Relaxed structures from a DFT study of an adlayer of Me-amd on Al/Co-terminated CoAl(110)

They can include metastable forms and reference structures, such as a clean host or a free molecule. Learned potentials proposed many of the starting structures, and made any amorphous part.

A slab (Al56C28Co56H63N14), relaxed in rev-vdW-DF2 with the first 56 atoms held:
217
Lattice="13.9062 0 0 -4.6354 11.472 0 0 0 27.5" pbc="T T F"
Al 0 0 6
Al 6.953 0 6
Co 4.635 0.819 6
Co 11.589 0.819 6
Al 2.318 1.639 6
Al 9.271 1.639 6
Co 0 2.458 6
Co 6.953 2.458 6
Al 4.635 3.278 6
Al 11.589 3.278 6
Co 2.318 4.097 6
Co 9.271 4.097 6
Al 0 4.917 6
Al 6.953 4.917 6
Co -2.318 5.736 6
Co 4.635 5.736 6
Al 2.318 6.555 6
Al 9.271 6.555 6
Co 0 7.375 6
Co 6.953 7.375 6
Al -2.318 8.194 6
Al 4.635 8.194 6
Co 2.318 9.014 6
Co 9.271 9.014 6
Al 0 9.833 6
Al 6.953 9.833 6
Co -2.318 10.653 6
Co 4.635 10.653 6
Al 3.477 0 8.007
Al 10.43 0 8.007
Co 1.159 0.819 8.007
Co 8.112 0.819 8.007
Al 5.794 1.639 8.007
Al 12.747 1.639 8.007
Co 3.477 2.458 8.007
Co 10.43 2.458 8.007
Al 1.159 3.278 8.007
Al 8.112 3.278 8.007
Co -1.159 4.097 8.007
Co 5.794 4.097 8.007
Al 3.477 4.917 8.007
Al 10.43 4.917 8.007
Co 1.159 5.736 8.007
Co 8.112 5.736 8.007
Al -1.159 6.555 8.007
Al 5.794 6.555 8.007
Co 3.477 7.375 8.007
Co 10.43 7.375 8.007
Al 1.159 8.194 8.007
Al 8.112 8.194 8.007
Co -1.159 9.014 8.007
Co 5.794 9.014 8.007
Al -3.477 9.833 8.007
Al 3.477 9.833 8.007
Co 1.159 10.653 8.007
Co 8.112 10.653 8.007
Al 6.959 0.005 9.977
Al 13.885 0.008 10.01
Co 4.657 0.845 9.982
Al 2.309 1.644 9.971
Co -0.031 2.447 10.012
Co 6.936 2.453 10
Al 11.58 3.244 10.032
Co 2.35 4.118 10.004
Co 9.277 4.079 9.966
Al 0.011 4.936 9.99
Al 6.958 4.922 9.977
Co 4.609 5.723 10.003
Co -2.296 5.753 9.987
Al 2.298 6.554 10.032
Al 9.292 6.573 10.029
Co -0.021 7.395 10.015
Co 6.989 7.387 10.003
Al -2.326 8.198 10.04
Al 4.637 8.188 9.982
Co 2.306 9.018 9.992
Co 9.264 8.99 10.022
Al -0.021 9.823 9.998
Al 6.948 9.824 10.046
Co -2.337 10.644 9.967
Co 4.668 10.646 10.03
Co 11.578 0.825 10.078
Al 9.293 1.616 10.078
Al 4.644 3.29 10.078
Co 1.161 0.837 11.949
Al 8.134 3.21 11.931
Al 1.155 3.304 11.906
Co -1.13 4.097 11.901
Al 10.432 4.925 11.893
Co 8.131 5.727 11.92
Al 5.788 6.574 11.905
Co 3.45 7.384 11.92
Co 1.105 10.719 11.879
Co 8.093 10.691 11.925
Al -1.149 11.465 11.876
Co 7.965 0.795 11.965
Co 3.389 2.41 11.972
Co 5.898 4.205 11.996
Co 1.109 5.712 12.018
Al 1.146 8.219 12.039
Co 5.731 8.949 12.007
Al 3.49 9.837 11.96
Al -3.506 9.874 11.989
Al -1.116 6.605 12.115
Co 10.502 7.383 12.086
Co -1.217 9.028 12.071
Co 10.476 2.519 12.165
Al 10.411 0.012 12.281
Al 5.754 1.786 12.3
Al 3.446 4.883 12.298
Al 8.155 8.238 12.262
Al 12.771 1.613 12.478
H -1.605 4.464 13.4
H 0.969 11.096 13.458
H 1.55 0.574 13.6
H 8.134 5.085 13.594
H 3.861 7.175 13.71
N 3.147 11.057 13.663
N 3.28 1.856 13.836
N 0.004 5.922 13.848
N 6.029 4.893 13.853
N 5.625 8.377 13.911
N 10.98 7.19 14.014
N -1.577 9.069 14.02
C -0.69 4.675 14.104
C 1.826 10.62 14.081
C 1.98 1.453 14.242
N 10.569 2.751 14.172
H 8.535 3.136 14.245
H 10.212 5.259 14.159
N 7.87 8.72 14.198
H 1.726 9.534 14.203
H -0.705 10.944 14.243
N 5.338 11.298 14.249
N 5.5 1.896 14.291
H 1.275 2.291 14.285
H -0.032 3.815 14.273
N 3.785 4.765 14.255
C 7.308 5.403 14.303
H 7.325 6.487 14.421
C 4.324 7.955 14.393
N 12.686 1.855 14.513
H 3.626 8.793 14.462
H 9.778 9.456 14.543
H 1.779 4.558 14.607
C 4.106 11.101 14.635
H 7.476 1.651 14.743
C 4.257 1.804 14.743
C 5.014 4.899 14.731
C -2.233 8.118 14.69
C 6.667 8.425 14.738
C 10.366 6.139 14.795
H 7.31 11.113 14.777
C 9.376 3.065 14.931
C -1.056 10.123 14.868
C 11.601 2.499 14.971
H -1.346 4.735 14.984
C 0.434 6.53 15.022
N 1.161 7.607 15
H 1.498 11.085 15.023
H 0.127 0.404 15.143
C 8.917 9.1 15.122
H 1.982 0.944 15.213
C 6.572 1.988 15.244
C 2.699 4.652 15.19
H 9.374 6.425 15.188
H 7.651 4.956 15.253
C 6.342 11.191 15.268
H 4.339 7.447 15.368
H 9.428 4.006 15.503
H -0.214 9.787 15.495
H -1.83 10.534 15.54
C -0.423 1.248 15.567
H 6.738 3.022 15.59
H 10.98 5.806 15.647
H 9.146 2.269 15.662
H 2.784 3.772 15.848
H 2.61 5.542 15.836
H 9.238 8.275 15.774
H 8.605 9.926 15.785
H 10.967 0.591 15.933
H 6.183 10.321 15.908
H 0.293 1.944 16.044
H 6.426 1.365 16.141
H 2.206 9.04 16.09
C 3.813 10.929 16.107
C 4.011 1.589 16.226
C 5.208 5.042 16.225
C 6.59 8.121 16.223
C -2.229 8.183 16.207
H 0.379 4.787 16.338
C 0.076 5.843 16.342
C 1.635 8.128 16.267
H 2.748 10.942 16.345
H 12.867 0.838 16.384
C 11.564 2.934 16.434
H 7.04 7.14 16.444
H 4.291 0.566 16.529
H 2.972 1.755 16.527
H 6.256 5.069 16.532
H -1.003 5.862 16.54
H 4.234 9.986 16.49
H 11.039 3.89 16.55
H 4.718 5.95 16.611
H 5.566 8.119 16.612
H -1.205 8.227 16.602
H -2.731 9.101 16.551
H 8.929 0.27 16.673
H 4.723 4.203 16.741
H -2.745 7.346 16.683
H 4.635 2.267 16.82
H 12.577 3.058 16.833
H 2.319 7.428 16.792
H 7.162 8.855 16.804
H 0.836 8.391 16.99
H 11.04 2.215 17.087
H 0.568 6.325 17.192

A slab (Al56C28Co56H63N14), relaxed in rev-vdW-DF2 with the first 56 atoms held:
217
Lattice="13.9062 0 0 -4.6354 11.472 0 0 0 27.5" pbc="T T F"
Al 0 0 6
Al 6.953 0 6
Co 4.635 0.819 6
Co 11.589 0.819 6
Al 2.318 1.639 6
Al 9.271 1.639 6
Co 0 2.458 6
Co 6.953 2.458 6
Al 4.635 3.278 6
Al 11.589 3.278 6
Co 2.318 4.097 6
Co 9.271 4.097 6
Al 0 4.917 6
Al 6.953 4.917 6
Co -2.318 5.736 6
Co 4.635 5.736 6
Al 2.318 6.555 6
Al 9.271 6.555 6
Co 0 7.375 6
Co 6.953 7.375 6
Al -2.318 8.194 6
Al 4.635 8.194 6
Co 2.318 9.014 6
Co 9.271 9.014 6
Al 0 9.833 6
Al 6.953 9.833 6
Co -2.318 10.653 6
Co 4.635 10.653 6
Al 3.477 0 8.007
Al 10.43 0 8.007
Co 1.159 0.819 8.007
Co 8.112 0.819 8.007
Al 5.794 1.639 8.007
Al 12.747 1.639 8.007
Co 3.477 2.458 8.007
Co 10.43 2.458 8.007
Al 1.159 3.278 8.007
Al 8.112 3.278 8.007
Co -1.159 4.097 8.007
Co 5.794 4.097 8.007
Al 3.477 4.917 8.007
Al 10.43 4.917 8.007
Co 1.159 5.736 8.007
Co 8.112 5.736 8.007
Al -1.159 6.555 8.007
Al 5.794 6.555 8.007
Co 3.477 7.375 8.007
Co 10.43 7.375 8.007
Al 1.159 8.194 8.007
Al 8.112 8.194 8.007
Co -1.159 9.014 8.007
Co 5.794 9.014 8.007
Al -3.477 9.833 8.007
Al 3.477 9.833 8.007
Co 1.159 10.653 8.007
Co 8.112 10.653 8.007
Al 6.966 0.009 10.023
Co 11.626 0.827 10.024
Co 4.657 0.852 9.989
Al 2.323 1.648 9.986
Al 9.296 1.647 10.049
Co -0.023 2.43 9.99
Co 6.949 2.443 10.009
Al 11.589 3.254 10.014
Co 2.346 4.128 10.002
Co 9.257 4.101 9.976
Al 0.015 4.921 9.975
Al 6.927 4.902 10.033
Co -2.314 5.74 9.976
Co 4.592 5.71 9.991
Al 9.268 6.565 10.026
Co 0.022 7.386 10.004
Co 6.958 7.376 9.997
Al -2.322 8.188 10.026
Al 4.612 8.18 9.978
Co 2.293 8.997 10.007
Al 0.019 9.839 9.991
Al 6.99 9.84 10.013
Co -2.347 10.626 9.973
Co 4.643 10.675 9.963
Al 4.639 3.293 10.053
Al 2.309 6.561 10.112
Co 9.3 9.005 10.065
Al 9.259 11.443 10.065
Co 5.778 9.016 11.834
Al -1.171 11.453 11.849
Co 1.165 0.809 11.901
Al 1.2 3.236 11.898
Co -1.11 4.062 11.876
Al 10.453 4.891 11.928
Al 5.73 6.472 11.886
Co -1.103 9.021 11.881
Al 3.478 9.85 11.917
Al 10.48 0.001 11.96
Co 3.502 2.499 12.012
Al 8.103 3.28 11.956
Co 1.06 5.67 12.005
Co 8.12 5.717 11.97
Al -1.155 6.596 11.979
Co 1.222 10.635 11.98
Co 8.181 0.803 12.062
Al 5.805 1.583 12.112
Co 10.519 2.498 12.087
Co 5.716 4.027 12.132
Co 10.458 7.265 12.099
Co 3.525 7.421 12.081
Al 8.111 8.164 12.072
Co 8.131 10.569 12.166
Al -3.407 9.797 12.315
Al 12.771 1.559 12.443
Al 1.185 8.201 12.408
Al 3.352 4.988 12.547
H -0.453 3.778 13.441
N 7.899 6.937 13.709
N 5.811 0.357 13.793
N 0.114 5.808 13.799
H 6.111 7.956 13.789
H 3.736 0.193 13.887
N 3.585 2.497 13.935
H 4.948 9.289 13.926
N 8.078 0.656 14.023
H 2.12 0.994 14.027
N 10.604 2.928 14.036
N 10.154 7.031 14.04
N 3.741 7.593 14.037
N 5.595 3.619 14.069
H 8.552 3.008 14.234
C -0.665 4.646 14.155
H -1.739 4.822 14.233
N 8.197 10.227 14.177
H 6.167 10.406 14.236
H 9.334 4.592 14.297
H 5.966 6.277 14.348
H 3.28 9.607 14.33
N -3.44 9.94 14.287
H 10.109 0.807 14.374
N 12.588 1.837 14.437
H 1.558 2.603 14.386
H 7.308 4.719 14.403
C 6.62 7.159 14.359
N 0.873 7.875 14.4
C 4.613 0.006 14.509
C 2.41 1.931 14.544
N 3.209 5.404 14.518
H -1.789 7.392 14.531
C 4.104 8.899 14.519
H -1.454 9.47 14.48
C 6.92 0.421 14.594
C 9.435 3.542 14.612
C 8.965 6.842 14.556
C 4.599 2.961 14.675
H -0.025 10.422 14.723
C 0.333 6.723 14.764
C 9.201 0.625 14.938
H 0.382 0.777 14.937
C 11.558 2.564 14.885
C 3.61 6.62 14.922
C 9.289 10.02 14.904
C 6.98 10.341 14.947
C 6.576 4.16 14.987
H 1.51 4.324 15.01
C -2.675 6.957 14.991
H 1.61 9.687 15.013
H -0.333 4.163 15.09
C -2.262 9.866 15.11
H 11.439 5.919 15.289
H 4.449 0.564 15.438
C -0.344 1.429 15.422
H 6.72 7.521 15.391
H 4.641 11.125 15.447
C 2.4 4.707 15.508
C 1.198 8.791 15.466
H -1.985 10.855 15.509
H 2.479 1.726 15.627
H 7.1 3.381 15.567
H 4.367 8.953 15.588
H 6.786 9.479 15.609
H 6.961 11.254 15.565
H 9.123 1.384 15.734
H 9.375 3.496 15.71
H 6.111 4.84 15.726
H 0.207 2.28 15.87
H -2.896 7.495 15.924
H 2.878 3.864 16.004
C 8.757 6.488 16.015
H -2.355 9.209 15.985
C 6.877 0.214 16.098
H 7.858 5.879 16.145
H 1.96 8.39 16.15
H 0.329 9.075 16.089
C 4.704 2.768 16.177
C -0.052 6.527 16.218
H 13.102 0.882 16.261
H 2.057 5.376 16.3
H 5.648 2.274 16.427
C 11.502 2.961 16.353
H -0.439 5.527 16.436
H 9.605 5.916 16.411
C 3.989 6.798 16.393
C 9.275 9.943 16.42
H 2.888 10.842 16.386
H 5.88 0.013 16.493
H 11.094 3.97 16.487
H -0.811 7.263 16.523
H 4.954 7.312 16.485
H 7.289 1.091 16.623
H 3.894 2.172 16.609
H 4.726 3.733 16.705
H 8.638 7.376 16.653
H 12.495 2.949 16.813
H 9.707 8.997 16.774
H -3.995 10.739 16.837
H 10.869 2.268 16.936
H 4.099 5.817 16.87
H 0.813 6.707 16.87
H 8.28 10.044 16.859
H 3.266 7.373 16.993

A slab (Al56C32Co56H72N16), relaxed in rev-vdW-DF2 with the first 56 atoms held:
232
Lattice="13.9062 0 0 -4.6354 11.472 0 0 0 27.5" pbc="T T F"
Al 0 0 6
Al 6.953 0 6
Co 4.635 0.819 6
Co 11.589 0.819 6
Al 2.318 1.639 6
Al 9.271 1.639 6
Co 0 2.458 6
Co 6.953 2.458 6
Al 4.635 3.278 6
Al 11.589 3.278 6
Co 2.318 4.097 6
Co 9.271 4.097 6
Al 0 4.917 6
Al 6.953 4.917 6
Co -2.318 5.736 6
Co 4.635 5.736 6
Al 2.318 6.555 6
Al 9.271 6.555 6
Co 0 7.375 6
Co 6.953 7.375 6
Al -2.318 8.194 6
Al 4.635 8.194 6
Co 2.318 9.014 6
Co 9.271 9.014 6
Al 0 9.833 6
Al 6.953 9.833 6
Co -2.318 10.653 6
Co 4.635 10.653 6
Al 3.477 0 8.007
Al 10.43 0 8.007
Co 1.159 0.819 8.007
Co 8.112 0.819 8.007
Al 5.794 1.639 8.007
Al 12.747 1.639 8.007
Co 3.477 2.458 8.007
Co 10.43 2.458 8.007
Al 1.159 3.278 8.007
Al 8.112 3.278 8.007
Co -1.159 4.097 8.007
Co 5.794 4.097 8.007
Al 3.477 4.917 8.007
Al 10.43 4.917 8.007
Co 1.159 5.736 8.007
Co 8.112 5.736 8.007
Al -1.159 6.555 8.007
Al 5.794 6.555 8.007
Co 3.477 7.375 8.007
Co 10.43 7.375 8.007
Al 1.159 8.194 8.007
Al 8.112 8.194 8.007
Co -1.159 9.014 8.007
Co 5.794 9.014 8.007
Al -3.477 9.833 8.007
Al 3.477 9.833 8.007
Co 1.159 10.653 8.007
Co 8.112 10.653 8.007
Al 0.001 0 10.002
Al 6.965 0.002 9.993
Co 4.651 0.838 9.97
Co 11.587 0.826 9.987
Al 2.315 1.637 9.986
Co 0.005 2.498 10.003
Al 4.65 3.282 10.018
Al 11.588 3.28 10.026
Co 2.301 4.059 10.015
Co 9.262 4.064 10.011
Al 6.942 4.89 10.023
Co -2.317 5.745 9.986
Co 4.621 5.715 9.967
Al 2.307 6.553 9.978
Al 9.275 6.57 10.006
Co 0.019 7.369 9.999
Co 6.975 7.388 9.981
Al -2.335 8.198 10.009
Al 4.648 8.227 10.01
Co 9.28 9.033 10.043
Al 0.004 9.815 9.975
Al 6.963 9.84 10.02
Co -2.349 10.632 9.972
Co 4.622 10.648 10.014
Al 9.259 1.644 10.087
Co 6.966 2.486 10.058
Al 0.002 4.912 10.07
Co 2.324 9.012 10.074
Co 1.17 0.826 11.882
Al 10.412 4.929 11.936
Co 8.102 5.705 11.891
Al 5.784 6.537 11.86
Co 3.481 7.372 11.867
Co -1.176 9.016 11.879
Co 1.15 10.656 11.873
Al -1.163 11.428 11.876
Al 10.386 -0.001 11.987
Co 8.034 0.702 11.997
Al 12.785 1.642 11.956
Al 5.802 1.687 12.031
Co 3.487 2.423 11.952
Al 3.427 4.845 11.973
Co 1.204 5.854 11.953
Al -1.145 6.59 11.979
Co 10.4 7.41 12.049
Co 5.847 9.066 11.991
Co 8.126 10.696 12.004
Co 10.512 2.467 12.085
Co -1.243 4.107 12.09
Co 5.699 4.11 12.137
Al 8.097 8.196 12.089
Al 1.107 3.287 12.319
Al 8.151 3.275 12.375
Al 1.14 8.269 12.364
Al 3.51 9.749 12.46
Al -3.422 9.853 12.492
H 3.334 7.548 13.466
H 1.142 10.574 13.544
N 2.427 5.521 13.636
N 6.787 1.073 13.723
N 3.697 2.258 13.834
H 8.562 5.925 13.793
N 6.967 8.601 13.802
H 6.281 6.665 13.909
N 8.054 10.6 13.923
N 10.906 2.34 14.005
N -1.624 4.192 14.03
H 4.399 6.095 14.048
C 3.402 6.526 14.015
N 10.068 7.387 13.973
H 3.251 0.212 14.126
H 1.877 1.293 14.1
N 5.258 3.939 14.087
C 5.917 0.01 14.218
H 0.331 0.429 14.243
H -0.867 8.251 14.318
H 10.901 0.284 14.419
H 9.326 1.023 14.381
C 2.925 1.222 14.449
N 8.002 2.914 14.395
N 1.281 3.685 14.367
H 10.142 5.343 14.391
H -0.176 5.665 14.368
H -1.837 6.243 14.43
C 9.442 6.188 14.448
N 1.204 8.466 14.374
H 4.946 0.394 14.522
H 12.65 1.119 14.489
N 3.295 9.458 14.476
C 4.398 3.067 14.633
H 6.885 5.1 14.604
C 6.421 7.517 14.582
N -3.167 9.509 14.58
C 7.489 9.615 14.569
C 13.25 0.221 14.668
C 10.353 1.19 14.709
C 7.27 1.874 14.728
C 11.613 3.242 14.706
C 1.933 4.777 14.668
C -1.183 5.398 14.709
H 5.204 10.198 14.706
C 10.449 8.25 14.915
H -0.045 2.264 15.036
H 3.209 6.968 15
H 5.454 7.761 15.04
H 9.609 3.973 15.142
C 6 4.696 15.083
C -0.065 8.325 15.072
C 2.233 8.936 15.097
H 1.723 10.974 15.076
C 4.352 9.951 15.341
H 7.11 7.154 15.362
H 2.976 1.216 15.543
C 0.666 2.961 15.457
C 8.693 3.54 15.509
H 5.412 5.517 15.531
H 9.045 6.259 15.473
H -3.052 11.386 15.513
H -0.124 7.439 15.728
H -0.274 9.209 15.693
C -2.821 10.35 15.721
H 13.321 0.062 15.753
H 10.372 1.242 15.807
H -1.18 5.347 15.809
H 6.326 4.069 15.915
H 4.066 10.836 15.932
H 8.125 4.331 16.019
H -1.752 10.294 15.995
H 1.38 2.389 16.071
C 4.188 2.982 16.14
H 0.123 3.627 16.131
C 2.073 5.297 16.079
H 4.678 9.208 16.086
C 7.419 9.616 16.08
C 7.071 1.527 16.172
C 11.678 3.125 16.224
H 1.549 6.261 16.159
H 8.951 2.801 16.273
H 3.12 5.48 16.349
C 10.639 7.762 16.346
H 6.261 0.83 16.377
H 3.124 2.946 16.384
H 10.779 6.678 16.384
H 6.862 10.493 16.442
H 12.27 2.244 16.514
H 6.918 8.738 16.491
H 8.425 9.663 16.521
H 7.981 1.06 16.611
H 4.646 2.082 16.572
C 2.216 8.888 16.604
H -3.399 10.098 16.623
H 10.7 2.992 16.69
H 4.598 3.838 16.677
H 12.137 3.994 16.701
H 6.9 2.419 16.786
H 1.658 4.617 16.825
H -2.371 8.221 16.782
H 9.794 8.013 17.008
H 3.09 8.319 16.967
H 1.318 8.407 17.004
H 2.327 9.886 17.092
H 11.417 0.707 17.877
N 9.388 0.343 18.208
C 10.712 0.598 18.718
N 2.569 11.257 18.652
H 0.597 10.706 19.017
C 8.423 0.076 19.101
H 10.8 1.534 19.318
H 6.483 11.258 19.362
C 1.511 10.958 19.584
H 5.875 0.334 20.25
H 1.715 10.091 20.25
C 8.747 0.111 20.591
H 9.231 1.062 20.863
H 4.825 10.785 20.851
H 3.226 11.46 21.223

A slab (Al56C32Co56H72N16), relaxed in rev-vdW-DF2 with the first 56 atoms held:
232
Lattice="13.9062 0 0 -4.6354 11.472 0 0 0 27.5" pbc="T T F"
Al 0 0 6
Al 6.953 0 6
Co 4.635 0.819 6
Co 11.589 0.819 6
Al 2.318 1.639 6
Al 9.271 1.639 6
Co 0 2.458 6
Co 6.953 2.458 6
Al 4.635 3.278 6
Al 11.589 3.278 6
Co 2.318 4.097 6
Co 9.271 4.097 6
Al 0 4.917 6
Al 6.953 4.917 6
Co -2.318 5.736 6
Co 4.635 5.736 6
Al 2.318 6.555 6
Al 9.271 6.555 6
Co 0 7.375 6
Co 6.953 7.375 6
Al -2.318 8.194 6
Al 4.635 8.194 6
Co 2.318 9.014 6
Co 9.271 9.014 6
Al 0 9.833 6
Al 6.953 9.833 6
Co -2.318 10.653 6
Co 4.635 10.653 6
Al 3.477 0 8.007
Al 10.43 0 8.007
Co 1.159 0.819 8.007
Co 8.112 0.819 8.007
Al 5.794 1.639 8.007
Al 12.747 1.639 8.007
Co 3.477 2.458 8.007
Co 10.43 2.458 8.007
Al 1.159 3.278 8.007
Al 8.112 3.278 8.007
Co -1.159 4.097 8.007
Co 5.794 4.097 8.007
Al 3.477 4.917 8.007
Al 10.43 4.917 8.007
Co 1.159 5.736 8.007
Co 8.112 5.736 8.007
Al -1.159 6.555 8.007
Al 5.794 6.555 8.007
Co 3.477 7.375 8.007
Co 10.43 7.375 8.007
Al 1.159 8.194 8.007
Al 8.112 8.194 8.007
Co -1.159 9.014 8.007
Co 5.794 9.014 8.007
Al -3.477 9.833 8.007
Al 3.477 9.833 8.007
Co 1.159 10.653 8.007
Co 8.112 10.653 8.007
Al 0.009 0.004 9.992
Al 6.962 0.003 9.992
Co 4.666 0.838 9.981
Co 11.619 0.837 9.982
Al 2.337 1.67 10.007
Al 9.29 1.669 10.007
Co 2.299 4.081 10.023
Co 9.252 4.08 10.023
Al -0.009 4.904 10.021
Al 6.944 4.904 10.021
Co 4.632 5.721 9.978
Co 11.585 5.721 9.978
Al 2.311 6.571 10.005
Al 9.264 6.571 10.005
Co -0.009 7.39 10.006
Co 6.944 7.39 10.006
Al -2.337 8.183 10.012
Al 4.616 8.182 10.012
Co 2.31 8.993 10.021
Co 9.263 8.993 10.022
Al 0.006 9.802 10.003
Al 6.959 9.802 10.004
Co -2.314 10.654 9.962
Co 4.638 10.653 9.963
Co 0.005 2.471 10.057
Co 6.958 2.47 10.058
Al 4.625 3.256 10.065
Al 11.578 3.256 10.064
Co 1.251 0.801 11.859
Co 8.203 0.798 11.86
Al 3.461 4.924 11.941
Al 10.414 4.925 11.94
Co 1.135 5.829 11.894
Co 8.088 5.827 11.894
Co 1.196 10.568 11.912
Co 8.149 10.569 11.914
Al -1.081 11.46 11.867
Al 5.871 11.459 11.867
Co -1.204 4.095 12.026
Co 5.751 4.096 12.027
Al -1.186 6.541 12.004
Al 5.767 6.54 12.004
Co -1.198 8.971 11.952
Co 5.754 8.969 11.952
Al -3.432 9.832 12.002
Al 3.52 9.829 12.006
Al 5.841 1.599 12.111
Al 12.794 1.599 12.111
Co 3.455 7.368 12.056
Co 10.41 7.37 12.054
Co 3.421 2.392 12.177
Co 10.376 2.39 12.176
Al 1.164 3.4 12.309
Al 8.119 3.398 12.31
Al 1.01 8.147 12.575
Al 7.966 8.146 12.568
H 0.893 10.67 13.597
H 7.819 10.681 13.58
N -2.128 9.527 13.713
N 4.827 9.52 13.716
H 10.06 0.045 13.847
H 0.967 0.138 13.777
H 3.115 0.05 13.845
H 7.906 0.128 13.776
N -0.314 1.74 13.897
N 6.637 1.74 13.896
N -1.242 3.795 13.947
N 5.715 3.798 13.949
N 3.7 7.561 13.983
N 10.65 7.57 13.98
N 10.212 2.444 14.241
N 3.257 2.453 14.241
N 1.556 4.008 14.232
N 8.512 4 14.234
H 0.491 5.807 14.245
H 3.987 4.815 14.279
H 10.931 4.807 14.274
H 7.452 5.802 14.251
H 2.597 5.921 14.298
H 9.554 5.923 14.293
H 2.463 9.991 14.326
H 9.41 10.011 14.293
C 1.379 10.021 14.436
C 8.327 10.034 14.41
C 0.645 0.882 14.532
C 7.593 0.877 14.53
H -1.525 5.825 14.457
H 5.44 5.829 14.458
C -2.674 8.593 14.539
C 4.286 8.582 14.541
N 0.788 8.728 14.528
N 7.747 8.737 14.517
C -1.639 10.634 14.481
C 5.309 10.629 14.484
C -0.727 2.794 14.623
C 6.227 2.794 14.623
C -1.949 4.827 14.634
C 5.013 4.832 14.637
H 4.674 0.963 14.706
H 11.63 0.954 14.702
H 1.521 1.438 14.849
H 8.474 1.427 14.843
C 2.481 3.317 14.899
C 9.436 3.307 14.9
C 3.005 6.712 14.903
C 9.958 6.716 14.898
C 7.816 5.05 14.962
C 0.855 5.056 14.958
H -0.701 10.41 14.985
H 6.247 10.41 14.99
C 3.936 1.589 15.198
C 10.892 1.58 15.196
H -2.357 10.943 15.246
H 4.588 10.934 15.248
H 1.145 10.68 15.283
H 8.097 10.696 15.255
H 0.262 0.343 15.416
H 7.208 0.343 15.416
H 2.196 7.253 15.389
H 9.143 7.252 15.384
H 0.015 4.712 15.546
H 6.978 4.708 15.553
H 4.981 4.697 15.729
H 11.923 4.691 15.725
H 1.48 5.567 15.68
H 8.446 5.559 15.682
H 3.649 6.29 15.688
H 10.604 6.298 15.684
H 10.184 0.948 15.759
H 3.228 0.957 15.76
C 0.376 8.331 15.773
C 7.344 8.346 15.767
N -0.377 7.276 15.922
N 6.607 7.281 15.926
H 4.424 2.17 15.969
H 11.382 2.159 15.967
C -2.787 8.849 16.026
C 4.183 8.831 16.03
C -0.521 2.71 16.126
C 6.433 2.707 16.126
H -3.625 9.537 16.219
H 3.334 9.502 16.235
H 0.527 2.88 16.366
H 7.481 2.871 16.367
C 2.619 3.475 16.414
C 9.574 3.461 16.416
H -1.887 9.304 16.442
H 5.078 9.3 16.441
H 6.196 1.698 16.491
H 13.155 1.7 16.491
H -2.984 7.934 16.585
H 4.008 7.91 16.587
H -1.111 3.423 16.71
H 5.847 3.423 16.711
H 3.631 3.795 16.697
H 10.585 3.779 16.7
H 1.925 4.211 16.825
H 8.88 4.197 16.828
H 2.442 2.519 16.932
H 9.396 2.504 16.931
H 1.481 9.935 16.885
H 8.42 9.98 16.865
C 0.816 9.08 17.034
C 7.774 9.112 17.021
H -1.33 5.94 17.211
H 5.682 5.935 17.223
C -0.635 6.794 17.258
C 6.362 6.803 17.264
H -0.061 9.435 17.601
H 6.892 9.452 17.59
H 1.343 8.373 17.696
H 8.318 8.42 17.684
H 0.281 6.429 17.774
H 7.285 6.457 17.78
H -1.096 7.538 17.941
H 5.888 7.541 17.944
